Relaxed structures: amorphous BPO4 on GaN

The learned potential PET-MAD made the insulator by melting and quenching. DFT then relaxed each cell, the stacks only partly.

A periodic stack with two interfaces, and hydrogen caps where the channel is cut (B21Ga120H18N120O93P21), relaxed in r2SCAN:
393
Lattice="9.5674 5.5237 0 -9.5674 5.5237 0 0 0 48.8107" pbc="T T T"
Ga 4.832 2.797 -0.005
Ga 0.028 5.469 -0.001
Ga 6.368 5.524 0.036
Ga 1.584 8.27 0.044
Ga 4.764 8.276 0.024
Ga 1.616 2.75 0.137
Ga -6.357 5.491 0.139
Ga 3.179 5.523 0.067
N -0.024 1.838 0.607
N -1.639 4.635 0.563
N 0.01 7.322 0.597
N -6.326 7.356 0.627
N 6.362 7.363 0.621
N -1.592 10.09 0.565
N -4.78 4.557 0.724
N 1.604 4.593 0.72
N 4.777 4.611 0.679
N -3.198 7.379 0.674
N 3.179 7.36 0.675
N 1.549 10.116 0.69
Ga -3.194 1.844 2.587
Ga -0.011 1.835 2.581
Ga -4.777 4.594 2.632
Ga -1.605 4.611 2.557
Ga 1.596 4.61 2.634
Ga 4.782 4.603 2.61
Ga -6.362 7.367 2.606
Ga -3.189 7.367 2.6
Ga 0.001 7.359 2.576
Ga 3.189 7.367 2.61
Ga -1.591 10.117 2.555
Ga 1.579 10.124 2.613
N 0 0 3.237
N -4.784 2.762 3.237
N -1.595 2.762 3.237
N 1.595 2.762 3.237
N 4.784 2.762 3.237
N -6.378 5.524 3.237
N -3.189 5.524 3.237
N 0 5.524 3.237
N 3.189 5.524 3.237
N 6.378 5.524 3.237
N -1.595 8.286 3.237
N 1.595 8.286 3.237
Ga 0 0 5.194
Ga -4.784 2.762 5.194
Ga -1.595 2.762 5.194
Ga 1.595 2.762 5.194
Ga 4.784 2.762 5.194
Ga -6.378 5.524 5.194
Ga -3.189 5.524 5.194
Ga 0 5.524 5.194
Ga 3.189 5.524 5.194
Ga 6.378 5.524 5.194
Ga -1.595 8.286 5.194
Ga 1.595 8.286 5.194
N -3.189 1.841 5.835
N 0 1.841 5.835
N 3.189 1.841 5.835
N -7.973 4.603 5.835
N -4.784 4.603 5.835
N -1.595 4.603 5.835
N 1.595 4.603 5.835
N 4.784 4.603 5.835
N 7.973 4.603 5.835
N -3.189 7.365 5.835
N 0 7.365 5.835
N 3.189 7.365 5.835
Ga -3.189 1.841 7.792
Ga 0 1.841 7.792
Ga 3.189 1.841 7.792
Ga -7.973 4.603 7.792
Ga -4.784 4.603 7.792
Ga -1.595 4.603 7.792
Ga 1.595 4.603 7.792
Ga 4.784 4.603 7.792
Ga 7.973 4.603 7.792
Ga -3.189 7.365 7.792
Ga 0 7.365 7.792
Ga 3.189 7.365 7.792
N 0 0 8.432
N -4.784 2.762 8.432
N -1.595 2.762 8.432
N 1.595 2.762 8.432
N 4.784 2.762 8.432
N -6.378 5.524 8.432
N -3.189 5.524 8.432
N 0 5.524 8.432
N 3.189 5.524 8.432
N 6.378 5.524 8.432
N -1.595 8.286 8.432
N 1.595 8.286 8.432
Ga 0 0 10.389
Ga -4.784 2.762 10.389
Ga -1.595 2.762 10.389
Ga 1.595 2.762 10.389
Ga 4.784 2.762 10.389
Ga -6.378 5.524 10.389
Ga -3.189 5.524 10.389
Ga 0 5.524 10.389
Ga 3.189 5.524 10.389
Ga 6.378 5.524 10.389
Ga -1.595 8.286 10.389
Ga 1.595 8.286 10.389
N -3.189 1.841 11.029
N 0 1.841 11.029
N 3.189 1.841 11.029
N -7.973 4.603 11.029
N -4.784 4.603 11.029
N -1.595 4.603 11.029
N 1.595 4.603 11.029
N 4.784 4.603 11.029
N 7.973 4.603 11.029
N -3.189 7.365 11.029
N 0 7.365 11.029
N 3.189 7.365 11.029
H -3.189 1.841 12.049
H 0 1.841 12.049
H 3.189 1.841 12.049
H -7.973 4.603 12.049
H -1.595 4.603 12.049
H 4.784 4.603 12.049
H -3.189 7.365 12.049
H 0 7.365 12.049
H 3.189 7.365 12.049
H -3.189 1.841 16.009
H 0 1.841 16.009
H 3.189 1.841 16.009
H -7.973 4.603 16.009
H -1.595 4.603 16.009
H 4.784 4.603 16.009
H -3.189 7.365 16.009
H 0 7.365 16.009
H 3.189 7.365 16.009
N -3.189 1.841 17.029
N 0 1.841 17.029
N 3.189 1.841 17.029
N -7.973 4.603 17.029
N -4.784 4.603 17.029
N -1.595 4.603 17.029
N 1.595 4.603 17.029
N 4.784 4.603 17.029
N 7.973 4.603 17.029
N -3.189 7.365 17.029
N 0 7.365 17.029
N 3.189 7.365 17.029
Ga 0 0 17.669
Ga -4.784 2.762 17.669
Ga -1.595 2.762 17.669
Ga 1.595 2.762 17.669
Ga 4.784 2.762 17.669
Ga -6.378 5.524 17.669
Ga -3.189 5.524 17.669
Ga 0 5.524 17.669
Ga 3.189 5.524 17.669
Ga 6.378 5.524 17.669
Ga -1.595 8.286 17.669
Ga 1.595 8.286 17.669
N 0 0 19.626
N -4.784 2.762 19.626
N -1.595 2.762 19.626
N 1.595 2.762 19.626
N 4.784 2.762 19.626
N -6.378 5.524 19.626
N -3.189 5.524 19.626
N 0 5.524 19.626
N 3.189 5.524 19.626
N 6.378 5.524 19.626
N -1.595 8.286 19.626
N 1.595 8.286 19.626
Ga -3.189 1.841 20.266
Ga 0 1.841 20.266
Ga 3.189 1.841 20.266
Ga -7.973 4.603 20.266
Ga -4.784 4.603 20.266
Ga -1.595 4.603 20.266
Ga 1.595 4.603 20.266
Ga 4.784 4.603 20.266
Ga 7.973 4.603 20.266
Ga -3.189 7.365 20.266
Ga 0 7.365 20.266
Ga 3.189 7.365 20.266
N -3.189 1.841 22.223
N 0 1.841 22.223
N 3.189 1.841 22.223
N -7.973 4.603 22.223
N -4.784 4.603 22.223
N -1.595 4.603 22.223
N 1.595 4.603 22.223
N 4.784 4.603 22.223
N 7.973 4.603 22.223
N -3.189 7.365 22.223
N 0 7.365 22.223
N 3.189 7.365 22.223
Ga 0 0 22.863
Ga -4.784 2.762 22.863
Ga -1.595 2.762 22.863
Ga 1.595 2.762 22.863
Ga 4.784 2.762 22.863
Ga -6.378 5.524 22.863
Ga -3.189 5.524 22.863
Ga 0 5.524 22.863
Ga 3.189 5.524 22.863
Ga 6.378 5.524 22.863
Ga -1.595 8.286 22.863
Ga 1.595 8.286 22.863
N 0 0 24.82
N -4.784 2.762 24.82
N -1.595 2.762 24.82
N 1.595 2.762 24.82
N 4.784 2.762 24.82
N -6.378 5.524 24.82
N -3.189 5.524 24.82
N 0 5.524 24.82
N 3.189 5.524 24.82
N 6.378 5.524 24.82
N -1.595 8.286 24.82
N 1.595 8.286 24.82
Ga -3.186 1.848 25.423
Ga -0.006 1.841 25.425
Ga -1.591 4.604 25.433
Ga -6.391 7.349 25.446
Ga -3.174 7.359 25.447
Ga 3.185 7.356 25.441
Ga -7.967 4.619 25.471
Ga -4.791 4.608 25.496
Ga 1.593 4.609 25.464
Ga 4.782 4.617 25.456
Ga 0.015 7.384 25.496
Ga -1.585 10.131 25.476
N -3.165 1.858 27.334
N -0.011 1.869 27.344
N -1.57 4.632 27.357
N 1.586 4.622 27.436
N -7.965 4.677 27.402
N -6.39 7.347 27.393
N 3.201 7.311 27.367
N -3.165 7.361 27.438
N -1.559 10.145 27.446
N -4.769 4.594 27.484
N 4.798 4.6 27.464
N 0.065 7.443 27.491
Ga -4.797 8.25 27.815
Ga 0.025 0.062 28.02
Ga -1.594 2.785 27.961
Ga 1.586 2.761 27.956
Ga -3.158 5.499 28.037
Ga -0.006 5.567 28.016
Ga 6.431 5.561 28.024
Ga 4.797 8.239 27.972
Ga 3.177 5.514 28.087
Ga -1.572 8.318 28.126
Ga 1.725 8.378 28.063
Ga -6.37 5.441 28.282
O 2.758 9.089 29.48
O 1.338 2.714 29.787
O -1.667 2.826 29.774
O -0.312 5.779 29.837
O 6.405 5.854 29.813
O 4.773 7.662 29.763
O 0.287 0.378 29.861
O 3.055 5.29 29.946
O -2.848 5.461 29.866
O -5.983 6.33 29.851
O -1.826 8.442 29.905
B 5.434 6.572 30.347
B 3.489 8.477 30.534
P 0.826 1.564 30.657
P -1.569 5.6 30.697
B -1.112 3.112 30.936
B -2.303 8.006 31.08
B -6.298 6.336 31.156
O 2.716 7.437 31.196
O -5.324 3.825 31.315
P 3.27 6.001 31.305
O 4.822 6.135 31.526
O -0.26 2.196 31.588
O -1.286 4.337 31.568
O -7.616 6.616 31.599
O -1.779 6.794 31.646
O -3.327 8.616 31.704
O -5.411 6.091 32.162
O 2.685 5.25 32.458
P -5.186 4.595 32.676
B 5.734 3.535 32.903
O -3.648 4.577 32.937
O 4.412 3.669 33.032
B 3.414 4.494 33.606
O -6.086 4.16 33.733
O -2.898 9.296 33.899
B -3.105 4.254 34.238
O 2.368 3.801 34.27
O -1.686 4.449 34.347
O 0.068 7.903 34.386
O -3.441 2.797 34.477
O 4.006 5.584 34.489
O 6.966 6.032 34.508
B 7.324 4.697 34.592
B -0.82 3.703 35.041
O -3.782 5.111 35.217
P -2.606 1.837 35.3
B 1.673 4.302 35.308
O -1.158 2.367 35.413
O -1.159 9.934 35.385
O 0.364 4.132 35.502
P -0.327 8.602 35.588
P 3.792 5.554 36.006
O 2.342 5.095 36.278
O 4.821 4.473 36.508
P -4.256 4.96 36.651
O 4.008 6.876 36.694
O 6.405 7.135 36.696
O 0.766 9.046 36.698
O -1.114 7.81 36.769
O -4.662 3.521 36.9
O -5.342 5.987 37.045
B 5.129 7.67 37.297
O -3.925 7.946 37.542
O -3.23 5.585 37.647
P -0.102 8.386 37.914
P 5.043 3.777 37.972
B -4.293 6.616 37.96
O 6.322 4.622 38.403
O -0.831 9.649 38.505
O 5.147 7.485 38.7
O 3.893 3.883 38.835
O 0.511 7.486 38.855
P 7.57 4.808 39.342
O 1.204 1.929 39.388
O -4.632 6.64 39.353
O -4.92 4.171 39.658
O 7.855 6.179 39.662
O -2.578 3.223 39.783
P -4.047 2.772 39.968
P -4.925 5.548 40.37
O -2.181 9.36 40.544
P 1.013 2.605 40.687
B -1.553 3.671 40.655
O -6.37 5.794 40.851
O -0.546 2.811 40.98
O 1.795 3.79 41.081
O -1.626 4.94 41.075
O 5.134 7.743 41.249
O -3.965 5.589 41.525
O -2.097 7.191 41.492
B -2.471 5.791 41.784
P -2.692 8.554 41.817
O 1.366 1.43 41.907
B -7.137 6.181 41.924
O 5.486 3.203 42.188
O -1.674 9.178 42.954
O -6.676 5.556 43.139
O -2.435 5.581 43.217
O 0.032 4.846 43.585
O 7.151 6.077 43.668
P 7.706 4.792 44.022
P -1.224 5.334 44.116
P -6.683 5.539 44.646
O -0.419 10.329 44.65
O -6.507 3.993 45.038
O -0.991 6.652 44.992
O 6.804 4.013 45.15
O -1.946 4.362 45.202
O 4.476 4.868 45.226
O -8.031 6.006 45.201
O -5.509 6.336 45.195
O 2.139 4.438 45.271
O -3.253 6.954 45.387
O -0.01 3.01 45.553
B -9.275 5.443 45.654
B -1.957 7.131 45.85
B -1.353 3.377 45.915
B 3.248 5.024 45.885
B -4.284 6.378 45.996
P 5.67 4.453 46.128
P 1.077 3.853 46.243
P 3.059 9.161 46.605
O 9.482 5.5 46.912
O -1.932 2.814 46.976
O 5.211 3.27 46.983
O 0.34 4.949 47.025
O 6.21 5.58 46.991
O -1.587 7.672 47.021
O 1.837 8.315 46.959
O 4.371 8.493 46.98
O 1.879 2.893 47.133
O 3.184 5.616 47.066
O -6.683 5.025 47.203
O -4.255 5.889 47.242
Ga 0.008 11.039 48.743
Ga -1.628 2.768 48.759
Ga -3.285 5.563 48.792
Ga -1.608 8.217 48.753

A periodic stack with two interfaces, and hydrogen caps where the channel is cut (B21Ga120H18N120O93P21), relaxed in r2SCAN:
393
Lattice="9.5674 5.5237 0 -9.5674 5.5237 0 0 0 49.3803" pbc="T T T"
Ga -4.768 2.787 -0.003
Ga -6.392 5.518 0.026
Ga -3.205 5.533 0.037
Ga 1.635 2.738 0.077
Ga 3.213 5.524 0.136
Ga -0.046 11.013 0.081
Ga -4.774 8.285 0.153
N -3.133 1.856 0.533
N -1.53 4.62 0.466
N 0.023 7.385 0.531
N 0.033 1.819 0.645
N 1.589 4.595 0.642
N 3.191 7.398 0.641
N -7.99 4.614 0.673
N -4.79 4.625 0.67
N 4.796 4.61 0.689
N -6.362 7.335 0.694
N -3.173 7.345 0.743
N -1.648 10.091 0.66
Ga -3.177 1.84 2.543
Ga -1.58 4.605 2.532
Ga 0.001 1.838 2.601
Ga -7.975 4.604 2.612
Ga -4.787 4.61 2.607
Ga 1.586 4.604 2.603
Ga 4.794 4.607 2.62
Ga 7.954 4.594 2.597
Ga -6.375 7.355 2.628
Ga -3.183 7.362 2.642
Ga 0.002 7.368 2.552
Ga 3.188 7.38 2.599
N 0 0 3.237
N -4.784 2.762 3.237
N -1.595 2.762 3.237
N 1.595 2.762 3.237
N 4.784 2.762 3.237
N -6.378 5.524 3.237
N -3.189 5.524 3.237
N 0 5.524 3.237
N 3.189 5.524 3.237
N 6.378 5.524 3.237
N -1.595 8.286 3.237
N 1.595 8.286 3.237
Ga 0 0 5.194
Ga -4.784 2.762 5.194
Ga -1.595 2.762 5.194
Ga 1.595 2.762 5.194
Ga 4.784 2.762 5.194
Ga -6.378 5.524 5.194
Ga -3.189 5.524 5.194
Ga 0 5.524 5.194
Ga 3.189 5.524 5.194
Ga 6.378 5.524 5.194
Ga -1.595 8.286 5.194
Ga 1.595 8.286 5.194
N -3.189 1.841 5.835
N 0 1.841 5.835
N 3.189 1.841 5.835
N -7.973 4.603 5.835
N -4.784 4.603 5.835
N -1.595 4.603 5.835
N 1.595 4.603 5.835
N 4.784 4.603 5.835
N 7.973 4.603 5.835
N -3.189 7.365 5.835
N 0 7.365 5.835
N 3.189 7.365 5.835
Ga -3.189 1.841 7.792
Ga 0 1.841 7.792
Ga 3.189 1.841 7.792
Ga -7.973 4.603 7.792
Ga -4.784 4.603 7.792
Ga -1.595 4.603 7.792
Ga 1.595 4.603 7.792
Ga 4.784 4.603 7.792
Ga 7.973 4.603 7.792
Ga -3.189 7.365 7.792
Ga 0 7.365 7.792
Ga 3.189 7.365 7.792
N 0 0 8.432
N -4.784 2.762 8.432
N -1.595 2.762 8.432
N 1.595 2.762 8.432
N 4.784 2.762 8.432
N -6.378 5.524 8.432
N -3.189 5.524 8.432
N 0 5.524 8.432
N 3.189 5.524 8.432
N 6.378 5.524 8.432
N -1.595 8.286 8.432
N 1.595 8.286 8.432
Ga 0 0 10.389
Ga -4.784 2.762 10.389
Ga -1.595 2.762 10.389
Ga 1.595 2.762 10.389
Ga 4.784 2.762 10.389
Ga -6.378 5.524 10.389
Ga -3.189 5.524 10.389
Ga 0 5.524 10.389
Ga 3.189 5.524 10.389
Ga 6.378 5.524 10.389
Ga -1.595 8.286 10.389
Ga 1.595 8.286 10.389
N -3.189 1.841 11.029
N 0 1.841 11.029
N 3.189 1.841 11.029
N -7.973 4.603 11.029
N -4.784 4.603 11.029
N -1.595 4.603 11.029
N 1.595 4.603 11.029
N 4.784 4.603 11.029
N 7.973 4.603 11.029
N -3.189 7.365 11.029
N 0 7.365 11.029
N 3.189 7.365 11.029
H -3.189 1.841 12.049
H 0 1.841 12.049
H 3.189 1.841 12.049
H -7.973 4.603 12.049
H -1.595 4.603 12.049
H 4.784 4.603 12.049
H -3.189 7.365 12.049
H 0 7.365 12.049
H 3.189 7.365 12.049
H -3.189 1.841 16.009
H 0 1.841 16.009
H 3.189 1.841 16.009
H -7.973 4.603 16.009
H -1.595 4.603 16.009
H 4.784 4.603 16.009
H -3.189 7.365 16.009
H 0 7.365 16.009
H 3.189 7.365 16.009
N -3.189 1.841 17.029
N 0 1.841 17.029
N 3.189 1.841 17.029
N -7.973 4.603 17.029
N -4.784 4.603 17.029
N -1.595 4.603 17.029
N 1.595 4.603 17.029
N 4.784 4.603 17.029
N 7.973 4.603 17.029
N -3.189 7.365 17.029
N 0 7.365 17.029
N 3.189 7.365 17.029
Ga 0 0 17.669
Ga -4.784 2.762 17.669
Ga -1.595 2.762 17.669
Ga 1.595 2.762 17.669
Ga 4.784 2.762 17.669
Ga -6.378 5.524 17.669
Ga -3.189 5.524 17.669
Ga 0 5.524 17.669
Ga 3.189 5.524 17.669
Ga 6.378 5.524 17.669
Ga -1.595 8.286 17.669
Ga 1.595 8.286 17.669
N 0 0 19.626
N -4.784 2.762 19.626
N -1.595 2.762 19.626
N 1.595 2.762 19.626
N 4.784 2.762 19.626
N -6.378 5.524 19.626
N -3.189 5.524 19.626
N 0 5.524 19.626
N 3.189 5.524 19.626
N 6.378 5.524 19.626
N -1.595 8.286 19.626
N 1.595 8.286 19.626
Ga -3.189 1.841 20.266
Ga 0 1.841 20.266
Ga 3.189 1.841 20.266
Ga -7.973 4.603 20.266
Ga -4.784 4.603 20.266
Ga -1.595 4.603 20.266
Ga 1.595 4.603 20.266
Ga 4.784 4.603 20.266
Ga 7.973 4.603 20.266
Ga -3.189 7.365 20.266
Ga 0 7.365 20.266
Ga 3.189 7.365 20.266
N -3.189 1.841 22.223
N 0 1.841 22.223
N 3.189 1.841 22.223
N -7.973 4.603 22.223
N -4.784 4.603 22.223
N -1.595 4.603 22.223
N 1.595 4.603 22.223
N 4.784 4.603 22.223
N 7.973 4.603 22.223
N -3.189 7.365 22.223
N 0 7.365 22.223
N 3.189 7.365 22.223
Ga 0 0 22.863
Ga -4.784 2.762 22.863
Ga -1.595 2.762 22.863
Ga 1.595 2.762 22.863
Ga 4.784 2.762 22.863
Ga -6.378 5.524 22.863
Ga -3.189 5.524 22.863
Ga 0 5.524 22.863
Ga 3.189 5.524 22.863
Ga 6.378 5.524 22.863
Ga -1.595 8.286 22.863
Ga 1.595 8.286 22.863
N 0 0 24.82
N -4.784 2.762 24.82
N -1.595 2.762 24.82
N 1.595 2.762 24.82
N 4.784 2.762 24.82
N -6.378 5.524 24.82
N -3.189 5.524 24.82
N 0 5.524 24.82
N 3.189 5.524 24.82
N 6.378 5.524 24.82
N -1.595 8.286 24.82
N 1.595 8.286 24.82
Ga 3.189 1.848 25.439
Ga -4.782 4.597 25.448
Ga 4.785 4.603 25.445
Ga -3.185 7.369 25.421
Ga 0.005 1.822 25.496
Ga -1.589 4.607 25.483
Ga 1.586 4.601 25.487
Ga 7.966 4.6 25.501
Ga 0.006 7.376 25.526
Ga 3.178 7.374 25.456
Ga 6.38 7.362 25.452
Ga 1.582 10.126 25.47
N -3.191 7.358 27.314
N 3.183 1.862 27.373
N -8 4.625 27.4
N -4.786 4.572 27.4
N 4.762 4.597 27.375
N 3.154 7.382 27.393
N 6.388 7.357 27.388
N 0.008 1.781 27.48
N -1.583 4.611 27.461
N 1.562 4.588 27.472
N 7.921 4.581 27.478
N 0.021 7.406 27.547
Ga -6.376 5.546 27.949
Ga -1.594 2.745 28.018
Ga -3.213 5.536 27.983
Ga 3.17 5.525 27.985
Ga -4.779 8.28 27.967
Ga 4.78 8.262 28.005
Ga 1.6 2.728 28.058
Ga 6.336 5.521 28.061
Ga -1.655 8.255 28.113
Ga 1.646 8.364 28.143
Ga -0.007 5.544 28.172
Ga -0.039 10.967 28.186
O -1.487 2.571 29.827
O -6.438 5.629 29.759
O 3.421 5.743 29.798
O -3.387 5.827 29.784
O 4.804 7.89 29.827
O -4.596 8.084 29.785
O 1.794 2.676 29.927
O 5.944 5.646 29.887
O -2.086 7.966 29.917
O -0.074 10.418 29.935
O 0.179 5.684 29.993
O 2.184 8.89 29.956
P 4.701 6.429 30.318
B -6.993 4.641 30.408
P -3.413 7.268 30.359
B -0.435 9.73 31.071
B -0.2 5.299 31.202
P -1.424 2.879 31.321
P 1.576 2.515 31.404
O -1.259 4.434 31.465
B 1.704 8.65 31.517
O 0.334 8.67 31.578
O 0.071 2.322 31.717
O -7.297 4.589 31.78
O -3.597 7.103 31.837
O -1.534 10.082 31.787
O 4.573 6.463 31.855
O 2.343 1.406 32.077
O 2.093 3.848 32.074
O 2.534 7.702 32.083
O -2.418 2.296 32.197
O 0.522 5.673 32.358
B 3.746 7.366 32.546
B -7.462 5.702 32.862
B -1.983 9.67 33.01
P 1.275 4.63 33.245
B -3.416 7.658 33.237
O -3.157 9.037 33.185
O -8.807 5.714 33.399
O 4.29 7.786 33.72
O -6.416 5.493 33.824
O -2.374 6.872 33.84
O 2.438 5.455 33.943
O -3.909 5.053 34.026
O -4.748 7.393 33.957
O 0.584 3.718 34.127
O -1.264 9.978 34.16
B -2.594 5.62 34.264
P -5.097 5.98 34.432
P -0.089 10.863 34.664
B 4.792 7.176 34.811
O -0.99 1.193 35.029
O -1.708 4.89 34.955
O 1.669 7.679 34.981
O 6.126 7.261 35.124
P 2.348 6.43 35.235
O 3.898 6.472 35.625
O 0.63 10.375 35.814
P -2.12 1.7 35.956
O -5.244 5.801 35.952
B -1.907 4.573 36.315
O 1.693 5.509 36.334
O -1.824 3.037 36.535
B -4.462 5 36.851
O -3.123 5.065 36.851
O -0.697 5.081 37.133
O 7.193 6.171 37.069
P 0.583 5.758 37.478
O -5.141 4.1 37.607
O 0.406 7.257 37.649
O 2.165 8.884 37.828
O 5.834 4.377 38.02
O -5.067 7.918 37.974
B 0.866 8.568 38.026
B 4.546 3.648 38.153
O 0.239 0.836 38.327
B 3.439 8.971 38.265
O 3.479 4.557 38.368
P 6.57 5.617 38.451
O -0.094 9.344 38.53
O 1.202 5.141 38.734
O 5.563 6.647 38.986
B 2.426 4.559 39.183
P -0.084 10.814 39.272
O 7.708 5.363 39.394
O 3.75 8.224 39.394
O -3.391 3.369 40.048
P 5.147 7.877 40.049
O 2.4 4.078 40.452
O 0.357 10.639 40.65
O 4.793 7.211 41.366
O 2.473 6.274 41.737
P 2.663 4.7 41.888
O 4.214 4.954 42.099
B 3.899 6.402 42.18
O 1.958 3.955 42.929
O -4.734 8.026 43.404
O 3.946 6.91 43.571
O -5.171 5.76 44.513
P -4.88 7.276 44.611
B 3.856 6.48 44.792
O -1.239 3.54 45.178
B -5.212 4.571 45.19
O -4.135 3.855 45.5
O -6.463 4.072 45.547
O 2.563 6.711 45.549
O -1.051 1.011 45.632
O 3.425 2.207 45.57
O 4.817 5.867 45.558
O -3.608 7.368 45.596
O -1.409 9.588 45.572
O 0.948 2.258 45.662
O 2.192 4.387 45.786
O -8.614 4.997 45.811
P -0.663 2.504 45.996
P 2.221 2.9 46.205
P -0.623 10.629 46.184
B -4.15 3.019 46.596
B 5.704 6.15 46.561
O 6.218 7.444 46.64
P -7.442 4.425 46.674
P 2.154 5.734 46.655
P -3.37 7.317 47.144
O 0.799 5.859 47.354
O -0.695 2.693 47.537
O 6.085 5.261 47.502
O 1.676 8.736 47.482
O -4.962 3.281 47.643
O -6.864 5.532 47.566
O -3.438 5.838 47.58
O -2.018 7.888 47.562
O 2.259 2.842 47.701
O 9.037 5.273 47.708
O 3.259 5.644 47.693
O -4.549 8.1 47.719
Ga -1.502 2.742 49.248
Ga 0.109 5.567 49.216
Ga 6.371 5.501 49.273
Ga 1.624 8.342 49.345
Ga -1.637 8.267 49.375
